Relaxed structures: amorphous Si64N31H5 at 2.608 g/cm³

A learned potential made each cell by melting and quenching, and DFT then relaxed it at 0 K.

A cell of the glass, at a fixed density (H5N33Si68), relaxed in r2SCAN+rVV10:
106
Lattice="11.4814 0 0 0 11.4814 0 0 0 11.4814" pbc="T T T"
Si 7.954 6.746 0.227
Si 5.787 7.615 0.205
N 1.105 2.968 0.328
Si 7.209 1.168 0.404
N 3.785 2.649 0.426
N 11.034 5.126 0.421
N 2.227 5.956 0.393
Si 10.697 9.895 0.697
Si 1.587 9.686 0.826
Si 3.97 6.018 0.926
Si 5.925 9.899 1.177
N 7.284 11.069 1.222
Si 0.715 2.521 2.019
Si 3.587 2.501 2.13
Si 10.876 5.123 2.221
Si 6.507 2.401 2.271
Si 8.93 6.525 2.379
Si 4.052 7.802 2.41
H 0.554 8.098 2.421
N 0.614 0.852 2.516
N 5.047 3.303 2.597
N 10.77 3.36 2.56
Si 2.11 11.337 2.62
Si 10.626 11.284 2.585
N 9.229 0.843 2.811
N 3.543 0.898 2.799
N 2.123 3.223 2.791
N 7.915 3.304 2.752
Si 7.676 11.478 2.849
Si 9.393 2.506 3.226
N 0.769 5.644 3.248
N 5.606 7.729 3.33
N 6.412 1.078 3.4
Si 7.771 4.846 3.438
Si 1.144 7.332 3.534
Si 6.014 9.428 3.458
N 7.718 10.004 3.745
N 2.853 7.595 3.756
Si 1.87 4.438 3.971
N 1.852 10.336 4.005
Si 4.799 1.001 4.119
H 2.554 9.59 4.05
N 10.517 10.285 4.095
Si 4.873 4.024 4.164
N 6.256 5.079 4.234
N 3.477 5.042 4.367
Si 6.218 6.787 4.613
Si 8.534 7.315 4.563
Si 9.045 9.62 4.797
Si 0.482 9.842 4.925
N 4.55 2.557 5.048
Si 3.538 6.645 4.99
N 0.524 8.038 5.032
Si 4.822 10.471 5.168
Si 9.236 2.81 5.521
Si 9.051 5.206 5.538
H 10.526 5.354 5.537
N 4.989 6.929 5.848
H 7.886 2.292 5.898
H 2.567 6.883 6.16
Si 1.241 4.129 6.335
Si 1.013 7.36 6.527
Si 3.905 2.522 6.676
Si 6.482 10.98 6.68
N 0.738 5.732 7.011
Si 0.877 10.855 7.008
Si 3.02 0.411 7.091
Si 8.456 9.869 7.142
Si 10.851 2.813 7.235
N 2.789 3.826 7.167
Si 4.405 10.087 7.426
Si 7.946 5.624 7.572
Si 5.154 6.621 7.559
N 5.281 2.618 7.748
N 6.217 5.237 7.719
Si 6.497 1.419 7.909
Si 7.795 7.848 8.201
Si 1.184 8.888 8.227
N 3.559 6.371 8.261
N 6.038 7.863 8.379
Si 11.375 0.878 8.517
Si 9.652 4.354 8.648
Si 2.897 4.778 8.662
Si 0.109 5.681 8.663
Si 5.661 3.985 8.773
Si 2.117 1.171 9.051
Si 8.187 2.461 9.146
Si 3.039 7.807 9.187
N 1.354 4.79 9.528
Si 8.562 10.49 9.515
N 4.156 4.178 9.637
Si 5.112 8.603 9.677
Si 11.27 7.747 9.762
Si 6.53 0.255 9.899
Si 9.015 8.264 10.241
Si 10.384 0.075 10.505
Si 6.941 3.844 10.734
Si 4.715 10.632 10.771
Si 2.46 11.173 10.813
Si 2.393 1.982 11.137
Si 9.246 1.964 11.144
Si 9.722 4.281 11.055
Si 1.763 7.529 11.149
N 8.15 5.049 11.228
Si 4.646 4.044 11.306
Si 1.147 4.678 11.294

A cell of the glass, at a fixed density (H5N33Si68), relaxed in r2SCAN+rVV10:
106
Lattice="11.4814 0 0 0 11.4814 0 0 0 11.4814" pbc="T T T"
Si 8.636 10.739 0.116
Si 10.389 4.88 0.171
Si 2.434 8.038 0.53
Si 1.813 11.422 0.502
Si 0.836 2.005 0.669
N 6.958 4.537 0.692
N 8.97 0.795 0.92
N 9.505 3.562 0.855
Si 0.644 9.451 1.032
Si 1.65 4.215 1.142
N 4.823 10.137 1.177
N 5.817 7.311 1.31
N 7.82 9.676 1.336
Si 5.364 1.717 1.406
N 0.128 5.117 1.42
Si 3.78 0.05 1.608
Si 5.956 5.589 1.657
Si 8.291 4.155 1.911
Si 8.547 8.137 1.877
N 6.445 0.507 2.119
N 4.275 5.58 2.059
Si 4.117 7.331 2.069
Si 6.32 10.272 2.082
Si 8.038 1.098 2.356
N 4.848 2.996 2.568
N 7.682 2.752 2.738
Si 3.539 4.187 2.731
Si 10.671 8.611 2.66
H 11.156 0.396 2.944
N 9.324 5.203 2.944
Si 0.784 1.408 2.988
Si 11.027 5.53 2.985
N 6.772 5.081 3.117
N 11.4 7.194 3.431
Si 6.254 3.427 3.462
N 7.952 7.533 3.492
Si 3.201 8.798 3.729
Si 2.723 11.326 3.713
N 6.318 9.738 3.793
Si 8.086 5.872 3.92
H 5.426 7.251 3.962
N 0.418 4.59 4.14
Si 8.718 0.27 4.308
Si 6.56 8.126 4.34
N 3.32 4.542 4.443
Si 1.334 7.554 4.406
Si 10.289 10.046 4.432
Si 11.448 2.955 4.544
Si 1.796 5.284 4.943
N 5.982 3.35 5.143
Si 6.578 11.023 5.051
Si 9.27 2.298 5.158
Si 0.998 10.358 5.199
Si 4.283 0.034 5.5
N 7.992 5.388 5.595
Si 4.429 4.01 5.732
Si 7.57 3.682 5.923
Si 3.696 9.334 6.049
N 6.713 7.828 6.059
N 0.542 2.622 6.159
N 3.404 2.916 6.584
N 1.654 5.007 6.639
Si 9.754 9.634 6.647
Si 7.764 6.624 6.819
H 10.823 6.665 6.812
Si 10.67 1.809 6.912
N 5.023 5.088 6.939
Si 1.616 8.698 7.006
Si 1.798 3.32 7.067
Si 5.389 8.27 7.172
Si 7.738 10.662 7.206
Si 11.465 11.138 7.171
Si 4.115 1.49 7.272
Si 9.798 7.51 7.512
N 7.412 3.397 7.612
H 5.54 1.693 7.652
Si 1.863 6.378 7.672
Si 4.209 6.387 7.851
Si 6.17 4.506 8.172
N 7.864 0.584 8.354
N 10.083 2.524 8.381
N 7.098 6.012 8.353
Si 8.338 2.275 8.611
N 1.497 2.767 8.734
Si 6.778 9.235 8.79
Si 1.013 10.143 8.949
Si 3.012 1.88 9.276
Si 11.361 2.956 9.488
Si 0.576 6.04 9.638
Si 7.373 7.117 9.692
Si 4.823 3.543 9.826
Si 10.392 7.658 9.8
Si 7.157 11.286 9.799
Si 2.892 11.058 10.004
N 11.125 4.574 10.081
Si 4.268 5.766 10.119
H 5.937 0.536 10.293
N 8.048 2.491 10.324
Si 10.787 9.756 10.615
N 11.044 1.955 10.871
Si 5.554 7.464 11.043
Si 2.263 5.925 11.135
Si 6.572 3.074 11.233
Si 4.198 9.378 11.182
Si 9.402 2.142 11.43
Si 8.946 6.741 11.387

A cell of the glass, at a fixed density (H6N32Si66), relaxed in r2SCAN+rVV10:
104
Lattice="11.3689 0 0 0 11.3689 0 0 0 11.3689" pbc="T T T"
Si 9.655 2.35 0.087
Si 2.085 2.734 0.545
Si 1.248 4.89 0.542
Si 10.705 9.263 0.531
Si 8.156 6.587 0.662
Si 5.1 6.344 0.933
Si 7.506 10.236 1.012
Si 9.283 4.544 1.244
Si 2.317 9.349 1.228
Si 1.133 0.81 1.313
Si 4.16 3.379 1.284
N 0.786 8.528 1.271
N 6.707 5.988 1.441
Si 8.489 0.892 1.452
N 4.19 5.097 1.673
Si 5.379 10.351 1.843
Si 6.792 2.356 1.926
Si 8.933 8.571 1.867
N 2.11 10.879 2.057
Si 11.091 5.408 2.216
Si 4.281 8.349 2.159
Si 7.216 4.574 2.317
Si 2.621 5.365 2.34
H 4.324 2.685 2.562
Si 0.662 7.519 2.702
N 2.207 6.87 3.105
Si 0.206 1.631 3.233
Si 9.625 0.151 3.396
Si 2.112 0.23 3.63
N 6.256 1.937 3.558
Si 5.342 0.452 3.689
Si 0.715 3.877 3.729
N 2.417 4.262 3.697
N 6.619 4.639 3.941
H 6.555 7.314 3.95
Si 9.938 9.149 4.006
N 3.685 0.817 4.057
N 0.215 8.467 4.085
Si 3.456 7.451 4.163
H 9.622 5.575 4.326
N 4.347 6.046 4.665
Si 6.08 6.105 4.656
Si 6.132 3.188 4.762
Si 3.48 4.589 5.045
Si 7.989 10.926 5.002
N 1.439 10.829 5.055
N 6.258 11.207 5.075
N 4.495 3.194 5.321
N 0.2 4.18 5.354
Si 1.244 9.128 5.35
N 2.789 8.299 5.543
Si 3.601 1.698 5.553
Si 10.108 5.054 5.652
N 1.966 2.144 5.906
Si 9.686 1.084 6.026
Si 0.812 0.769 6.074
Si 8.829 8.912 6.204
Si 8.76 3.223 6.27
N 7.022 3.37 6.303
N 6.582 6.2 6.301
N 4.087 0.389 6.634
Si 1.347 3.672 6.551
N 2.656 4.835 6.568
H 0.526 9.02 6.627
N 5.358 8.968 6.614
Si 5.543 10.74 6.573
Si 6.747 7.85 6.939
Si 3.735 8.492 7.043
Si 6.453 4.757 7.304
Si 10.053 6.634 7.342
N 1.246 0.364 7.682
Si 2.945 0.041 7.872
Si 3.424 5.446 8.039
N 3.96 7.147 8.122
N 3.064 9.694 8.099
Si 8.865 0.731 8.236
N 4.968 4.627 8.219
Si 9.777 9.971 8.15
Si 6.673 0.044 8.562
N 6.754 7.475 8.624
Si 0.624 3.339 8.702
N 7.346 4.768 8.797
Si 9.071 4.912 8.777
Si 0.527 7.274 8.836
Si 0.363 10.874 8.902
N 3.348 1.02 9.206
Si 9.804 2.647 9.151
Si 5.181 7.477 9.388
Si 1.934 9.241 9.376
H 3.482 3.5 9.483
Si 1.507 5.346 9.592
Si 2.488 2.43 9.687
Si 5.849 4.682 9.748
Si 10.117 8.346 9.811
Si 4.941 0.852 9.928
Si 7.958 7.664 9.911
H 9.59 5.177 10.165
N 5.297 8.99 10.232
Si 6.954 9.69 10.186
N 5.19 6.152 10.534
N 2.719 9.636 10.924
Si 4.38 10.218 11.015
Si 11.025 0.206 11.074
Si 5.765 2.708 11.133

A cell of the glass, at a fixed density (H5N33Si68), relaxed in r2SCAN+rVV10:
106
Lattice="11.4814 0 0 0 11.4814 0 0 0 11.4814" pbc="T T T"
Si 3.533 4.11 0.012
Si 3.775 10.897 0.062
Si 7.647 8.253 0.155
Si 0.051 4.849 0.529
N 4.666 9.491 0.472
N 1.163 6.177 0.811
Si 0.625 7.8 0.791
Si 2.17 1.577 0.926
Si 5.748 6.149 1.042
Si 10.287 11.255 0.988
N 4.088 6.852 1.056
N 3.57 0.586 1.306
H 1.799 8.474 1.415
Si 6.105 9.315 1.44
Si 9.506 1.929 1.526
Si 7.168 1.967 1.591
N 3.16 4.451 1.677
Si 2.667 6.094 1.733
Si 9.14 7.603 1.944
N 10.84 8.069 1.902
Si 8.66 5.288 2.227
Si 6.782 11.334 2.283
Si 10.522 3.833 2.391
N 1.723 2.218 2.519
Si 6.438 4.935 2.881
Si 3.929 0.73 2.99
Si 2.918 3.433 2.998
Si 10.832 11.17 3.247
N 4.253 2.416 3.257
N 5.357 11.412 3.321
Si 5.937 2.772 3.459
Si 11.124 8.869 3.463
Si 6.318 8.446 3.633
H 11.153 3.73 3.724
Si 1.23 1.144 3.827
Si 8.551 11.16 3.866
Si 2.029 6.114 4.028
Si 8.666 8.843 3.958
N 2.698 0.239 4.143
N 2.427 4.392 4.365
Si 5.697 10.401 4.668
N 5.52 7.366 4.79
Si 6.461 5.912 4.944
N 2.619 7.443 5.031
Si 11.317 6.1 5.167
N 4.216 9.709 5.248
N 0.928 2.037 5.302
Si 1.177 8.424 5.291
Si 8.788 6.106 5.469
H 10.558 0.275 5.65
Si 4.155 8.027 5.624
Si 2.978 10.826 5.609
Si 1.624 3.613 5.715
Si 7.332 0.182 5.801
Si 6.221 2.275 5.791
N 0.291 4.643 6.031
N 1.498 9.977 6.033
Si 8.504 8.338 6.203
N 0.149 7.44 6.277
Si 11.273 1.313 6.415
N 9.064 4.844 6.596
Si 6.049 4.503 6.799
N 3.579 0.126 7.071
N 10.249 2.49 7.074
Si 10.541 4.189 7.089
Si 4.533 1.59 7.255
N 4.29 7.876 7.329
Si 10.422 8.098 7.302
Si 7.329 9.95 7.405
Si 0.912 10.344 7.643
Si 3.037 3.31 7.666
N 0.389 0.496 7.803
Si 8.005 4.458 7.966
H 1.969 6.761 7.987
N 11.1 9.406 8.166
Si 5.394 8.956 8.251
Si 9.086 2.186 8.37
Si 4.491 4.929 8.519
Si 3.345 6.981 8.497
Si 3.777 10.625 8.535
N 10.744 4.834 8.697
N 2.177 9.965 8.702
N 9.823 7.437 8.831
Si 7.916 0.001 9.106
Si 9.365 5.845 9.252
Si 5.699 1.008 9.404
Si 0.305 1.095 9.438
Si 1.945 2.657 9.553
Si 10.489 8.817 9.688
N 10.348 2.303 9.754
Si 0.035 3.845 9.854
Si 6.297 7.377 9.903
N 4.295 0.071 9.971
N 3.13 7.866 10.034
Si 1.912 9.076 10.136
Si 5.64 4.666 10.623
H 2.775 5.13 10.699
N 0.388 8.426 10.662
Si 6.694 2.624 10.842
Si 8.921 10.149 10.853
Si 9.098 2.857 10.987
N 2.66 2.664 11.152
Si 4.4 7.926 11.198
N 2.16 10.316 11.308
Si 9.263 5.203 11.444
Si 0.835 11.462 11.406

A cell of the glass, at a fixed density (H5N33Si68), relaxed in r2SCAN+rVV10:
106
Lattice="11.4814 0 0 0 11.4814 0 0 0 11.4814" pbc="T T T"
Si 3.745 9.586 0.006
Si 4.131 1.533 0.115
N 6.533 5.978 0.113
Si 6.142 9.457 0.123
Si 7.255 2.541 0.18
Si 0.404 7.258 0.272
N 9.077 5.364 0.355
N 9.455 9.356 0.55
Si 1.854 1.119 0.893
Si 8.32 10.647 1.001
Si 3.786 5.166 1.671
Si 2.104 6.807 1.701
Si 10.429 8.379 1.686
Si 0.833 3.048 1.766
Si 6.018 6.037 1.782
Si 5.076 0.3 2.028
Si 8.946 5.593 2.033
Si 3.364 8.76 2.118
Si 6.395 2.2 2.317
Si 5.647 8.318 2.323
N 7.317 5.208 2.616
H 9.765 4.565 2.694
N 9.535 7.147 2.673
N 11.402 9.447 2.654
Si 2.886 0.173 2.865
Si 10.803 1.73 3.122
Si 2.355 4.128 3.22
N 2.666 9.933 3.222
Si 8.062 11.177 3.304
Si 8.492 2.08 3.392
Si 6.001 10.193 3.618
Si 10.846 10.833 3.579
Si 1.067 6.092 3.746
Si 1.214 9.243 3.834
N 9.303 10.338 4.155
Si 3.13 2.175 4.312
Si 7.348 4.801 4.316
Si 5.406 2.712 4.415
Si 9.675 6.741 4.386
N 10.987 5.605 4.544
N 1.305 7.649 4.548
N 8.357 3.384 4.626
N 0.516 10.479 4.865
N 5.777 4.373 4.982
N 8.121 6.179 5.023
H 3.254 9.136 5.407
Si 11.314 2.031 5.456
N 10.226 7.943 5.494
Si 9.287 9.362 5.568
N 7.68 8.826 5.845
H 0.836 1.035 5.885
Si 6.551 10.146 5.944
N 0.61 3.502 5.966
Si 0.372 7.658 6.029
Si 11.215 4.938 6.148
Si 2.357 3.336 6.201
N 7.443 0.169 6.281
Si 6.361 1.556 6.332
Si 8.817 3.145 6.289
N 3.224 4.906 6.307
Si 7.398 7.146 6.278
N 9.829 1.746 6.361
Si 5.004 5.058 6.373
N 5.717 6.671 6.487
Si 0.24 10.502 6.617
Si 2.723 8.986 6.776
N 9.988 10.4 6.753
N 0.729 6.168 6.897
N 0.992 8.981 6.923
N 9.694 4.503 6.968
Si 9.046 0.341 7.063
N 7.38 2.746 7.153
Si 2.396 5.996 7.444
N 3.263 7.485 7.438
N 8.257 6.887 7.732
Si 4.969 7.511 7.842
Si 4.488 1.236 7.889
N 5.274 4.34 7.986
Si 5.665 9.658 7.992
Si 3.616 10.603 8.062
Si 2.416 2.226 8.234
Si 8.961 5.384 8.261
Si 6.641 3.437 8.549
Si 0.925 0.457 8.69
H 0.586 7.647 8.873
N 2.744 5.363 9.021
N 7.846 4.459 9.295
Si 8.654 7.544 9.33
Si 4.485 5.174 9.358
N 9.883 6.213 9.425
N 5.24 6.741 9.364
Si 8.893 11.403 9.384
Si 6.687 10.818 9.697
Si 2.203 3.895 9.836
Si 5.815 1.535 9.902
Si 0.598 8.654 9.938
Si 2.228 10.345 9.865
Si 9.849 9.402 10.244
Si 6.498 7.314 10.459
Si 11.433 1.271 10.798
H 3.685 8.231 10.81
Si 10.51 5.589 10.891
Si 0.218 3.613 11.008
Si 7.664 4.746 11.039
Si 4.044 3.849 11.273
Si 9.112 1.095 11.368

A cell of the glass, at a fixed density (H6N32Si67), relaxed in r2SCAN+rVV10:
105
Lattice="11.4148 0 0 0 11.4148 0 0 0 11.4148" pbc="T T T"
H 10.784 7.291 0.115
N 11.104 9.91 0.125
Si 0.853 11.229 0.57
Si 7.443 0.291 0.727
N 4.195 5.686 0.658
Si 5.549 6.996 0.729
N 5.276 3.045 0.836
Si 0.132 8.352 0.837
Si 2.429 8.05 1.057
Si 3.252 10.235 1.078
Si 7.657 6.254 1.291
Si 9.324 4.597 1.592
N 1.875 4.509 1.708
N 7.901 1.482 1.862
Si 5.14 8.892 2.103
Si 11.391 1.333 2.192
Si 3.25 5.479 2.16
Si 9.286 2.367 2.37
Si 7.087 10.091 2.412
Si 5.541 3.505 2.512
H 6.801 4.279 2.56
N 2.865 7.106 2.607
Si 1.177 3.312 2.813
Si 11.066 8.032 3.062
N 4.299 4.57 3.164
Si 8.881 8.906 3.219
Si 9.998 5.992 3.416
Si 7.281 1.367 3.473
Si 7.818 6.884 3.544
N 5.751 2.162 3.556
Si 3.884 7.98 3.817
N 6.903 11.129 3.836
N 2.469 2.77 3.852
N 8.717 2.139 4.035
Si 11.115 4.316 4.442
Si 0.084 0.542 4.475
Si 3.468 3.965 4.565
N 2.828 9.099 4.709
Si 2.221 1.402 4.866
Si 1.137 8.528 4.856
N 3.744 0.601 5.019
N 4.655 6.931 5.022
Si 5.074 1.743 5.093
Si 9.671 2.743 5.31
N 2.613 5.146 5.443
Si 6.351 6.709 5.409
Si 9.075 9.185 5.467
Si 6.647 10.883 5.521
N 4.523 3.245 5.722
Si 11.151 10.052 5.731
Si 3.587 10.415 5.678
N 10.892 1.623 5.768
N 5.235 9.947 5.9
N 6.426 1.134 5.998
N 6.72 5.127 6.042
Si 1.051 4.93 6.24
Si 3.608 6.285 6.25
Si 9.481 6.966 6.401
N 8.015 10.27 6.384
N 8.617 3.179 6.586
Si 0.393 7.07 6.582
Si 0.964 1.892 6.714
Si 5.46 4.204 6.807
H 2.769 7.303 6.849
N 6.533 7.722 6.834
Si 8.251 4.879 6.877
Si 7.38 2.038 7.141
N 2.785 10.514 7.236
Si 5.375 8.938 7.321
N 4.465 5.458 7.528
N 6.299 3.175 7.882
Si 7.876 7.904 7.936
Si 1.55 0.123 8.02
Si 11.249 10.054 8.056
Si 8.173 10.583 8.123
N 8.078 0.918 8.236
H 4.543 1.285 8.236
Si 1.001 3.612 8.241
Si 3.204 9.203 8.363
Si 1.088 8.141 8.512
H 10.458 6.221 8.641
N 8.166 4.99 8.68
N 9.74 10.25 8.887
Si 4.81 6.083 9.122
Si 6.948 3.917 9.311
Si 6.143 9.941 9.278
Si 9.402 5.856 9.62
Si 4.258 1.311 9.695
Si 10.781 2.56 9.706
Si 8.664 1.489 9.773
H 0.786 7.445 9.803
N 5.62 4.765 9.983
Si 6.239 7.777 10.023
Si 1.211 1.143 10.13
Si 2.579 3.093 10.058
Si 3.953 10.469 10.242
N 7.451 2.633 10.353
Si 9.596 10.046 10.626
Si 2.972 6.433 10.799
N 8.696 0.12 10.937
Si 8.485 7.72 10.873
Si 10.558 4.432 11.085
Si 6.039 1.856 11.16
Si 4.533 4.157 11.165
Si 1.426 4.7 11.407
